Relaxed structures from a DFT study of N2 on S's site in free-standing monolayer 2H-MoS2

They can include metastable forms and reference structures, such as a clean host or a free molecule. Learned potentials proposed many of the starting structures, and made any amorphous part.

A slab (Mo36N2S71, charge -1, net moment 1 μB), relaxed in rev-vdW-DF2:
109
Lattice="19.0201 0 0 -9.5101 16.4719 0 0 0 19" pbc="T T F"
S -0.007 1.828 7.43
S 3.19 1.823 7.448
S 1.59 4.599 7.445
S 7.91 15.541 7.449
S 6.345 1.828 7.489
S 9.512 1.828 7.5
S 12.679 1.828 7.495
S 15.834 1.827 7.454
S -1.588 4.577 7.465
S 4.757 4.577 7.48
S 7.928 4.575 7.497
S 11.098 4.574 7.501
S 14.27 4.571 7.493
S -3.168 7.321 7.494
S -0.001 7.324 7.486
S 3.171 7.327 7.489
S 6.341 7.324 7.497
S 9.512 7.322 7.502
S 12.683 7.32 7.502
S -4.754 10.067 7.503
S -1.586 10.068 7.501
S 1.583 10.069 7.498
S 4.754 10.068 7.5
S 7.924 10.068 7.5
S 11.096 10.068 7.502
S -6.338 12.812 7.493
S -3.169 12.81 7.501
S -0.003 12.811 7.502
S 3.165 12.809 7.498
S 6.337 12.81 7.495
S 9.508 12.816 7.491
S -7.924 15.553 7.464
S -4.755 15.555 7.487
S -1.585 15.554 7.499
S 1.58 15.554 7.499
S 4.745 15.551 7.485
Mo 3.161 0.013 9.036
Mo 15.855 0 9.033
Mo 18.982 0.007 8.994
Mo 4.747 2.743 9.042
Mo 17.43 2.713 9.004
Mo 1.59 2.756 8.966
Mo 0.009 5.478 9.035
Mo 3.163 5.486 9.043
Mo -7.926 13.738 9.049
Mo 6.337 -0.001 9.059
Mo 7.923 2.743 9.063
Mo 11.098 2.743 9.067
Mo 14.277 2.734 9.055
Mo -3.159 5.485 9.051
Mo 6.338 5.49 9.058
Mo 9.512 5.489 9.067
Mo 12.686 5.486 9.066
Mo -4.75 8.234 9.068
Mo -1.583 8.234 9.062
Mo 1.583 8.234 9.059
Mo 4.753 8.235 9.063
Mo 7.925 8.238 9.067
Mo 11.097 8.237 9.069
Mo -6.34 10.986 9.068
Mo -3.169 10.982 9.07
Mo -0.001 10.98 9.069
Mo 3.167 10.981 9.067
Mo 6.339 10.985 9.067
Mo 9.509 10.987 9.065
Mo -4.757 13.73 9.062
Mo -1.587 13.727 9.069
Mo 1.583 13.725 9.068
Mo 4.752 13.726 9.06
Mo 7.922 13.741 9.054
Mo -0.002 16.47 9.068
Mo 3.169 16.469 9.061
N 0.035 1.844 10.391
S 3.125 1.848 10.592
S 6.324 1.831 10.623
S 9.508 1.83 10.633
S 12.692 1.826 10.629
S 15.886 1.818 10.613
S -1.568 4.531 10.596
S 1.575 4.532 10.596
S 4.743 4.569 10.614
S 7.92 4.574 10.63
S 11.1 4.572 10.634
S 14.282 4.566 10.623
S -3.161 7.309 10.63
S 0.003 7.298 10.618
S 3.163 7.307 10.623
S 6.336 7.317 10.63
S 9.51 7.321 10.635
S 12.685 7.317 10.634
S -4.755 10.066 10.636
S -1.584 10.061 10.636
S 1.584 10.06 10.634
S 4.754 10.065 10.633
S 7.925 10.071 10.634
S 11.094 10.072 10.634
S -6.347 12.826 10.629
S -3.175 12.815 10.636
S -0.002 12.811 10.636
S 3.171 12.813 10.634
S 6.343 12.823 10.628
S 9.51 12.83 10.622
S -7.962 15.593 10.592
S -4.775 15.571 10.618
S -1.592 15.559 10.634
S 1.586 15.557 10.634
S 4.768 15.564 10.618
S 7.935 15.593 10.613
N 0.001 1.839 11.57

A slab (Mo36N2S71, charge -2), relaxed in rev-vdW-DF2:
109
Lattice="19.0201 0 0 -9.5101 16.4719 0 0 0 19" pbc="T T F"
S 0 1.803 7.205
S 3.226 1.803 7.176
S 6.358 1.824 7.233
S 9.51 1.827 7.244
S 12.663 1.824 7.232
S 15.794 1.803 7.175
S -1.598 4.582 7.175
S 1.598 4.581 7.175
S 4.764 4.58 7.229
S 7.929 4.581 7.248
S 11.092 4.581 7.248
S 14.257 4.581 7.228
S -3.173 7.326 7.236
S 0 7.318 7.225
S 3.174 7.326 7.236
S -1.586 10.066 7.248
S 1.586 10.066 7.248
S 0 12.805 7.249
S -4.756 15.545 7.245
S -1.582 15.547 7.243
S 1.582 15.547 7.243
S 4.756 15.545 7.244
S 6.344 7.334 7.257
S 9.51 7.336 7.265
S 12.677 7.334 7.256
S -4.759 10.075 7.263
S 4.76 10.075 7.263
S 7.929 10.087 7.28
S 11.091 10.088 7.281
S -6.352 12.834 7.278
S -3.17 12.807 7.257
S 3.17 12.807 7.257
S 6.352 12.834 7.278
S 9.511 12.839 7.298
S -7.992 15.603 7.337
S 7.992 15.603 7.336
Mo 1.634 2.709 8.673
Mo 17.386 2.71 8.672
Mo 3.198 0.029 8.808
Mo 15.822 0.028 8.807
Mo 4.764 2.74 8.784
Mo 7.928 2.743 8.81
Mo 11.093 2.743 8.81
Mo 14.256 2.74 8.783
Mo -3.16 5.481 8.782
Mo 0 5.461 8.76
Mo 3.16 5.481 8.783
Mo 6.339 5.492 8.81
Mo 9.51 5.494 8.82
Mo 12.682 5.492 8.809
Mo -4.747 8.235 8.82
Mo -1.581 8.227 8.803
Mo 1.582 8.227 8.803
Mo 4.748 8.235 8.82
Mo 7.923 8.244 8.834
Mo 11.098 8.244 8.834
Mo -6.332 10.993 8.841
Mo -3.164 10.978 8.824
Mo 0 10.975 8.816
Mo 3.164 10.978 8.824
Mo 6.333 10.992 8.841
Mo -4.744 13.729 8.83
Mo -1.58 13.722 8.818
Mo 1.581 13.722 8.817
Mo 4.745 13.729 8.829
Mo -3.162 16.466 8.807
Mo 0 16.467 8.81
Mo 3.163 16.466 8.806
Mo 9.51 10.999 8.856
Mo -7.923 13.73 8.866
Mo 7.924 13.73 8.865
Mo -0.001 0.214 9.011
S 3.138 1.855 10.349
S 15.882 1.855 10.348
S -1.554 4.479 10.309
S 1.554 4.479 10.309
S 6.334 1.83 10.37
S 9.51 1.827 10.377
S 12.687 1.829 10.369
S 4.739 4.568 10.356
S 7.92 4.573 10.379
S 11.101 4.573 10.379
S 14.282 4.567 10.355
S -3.152 7.294 10.371
S 0 7.275 10.35
S 3.152 7.294 10.372
S 6.33 7.315 10.387
S 9.51 7.321 10.394
S 12.691 7.315 10.387
S -1.578 10.048 10.383
S 1.579 10.048 10.383
S -4.742 10.06 10.395
S 4.743 10.06 10.395
S 7.917 10.071 10.408
S 11.103 10.071 10.408
S -6.319 12.819 10.414
S -3.158 12.809 10.393
S 0 12.804 10.385
S 3.158 12.809 10.392
S 6.32 12.819 10.414
S 9.51 12.832 10.433
S -7.882 15.582 10.428
S -4.746 15.573 10.383
S -1.583 15.556 10.38
S 1.583 15.556 10.379
S 4.746 15.573 10.382
S 7.882 15.581 10.427
N -0.003 1.384 10.751
N -0.006 1.737 11.825
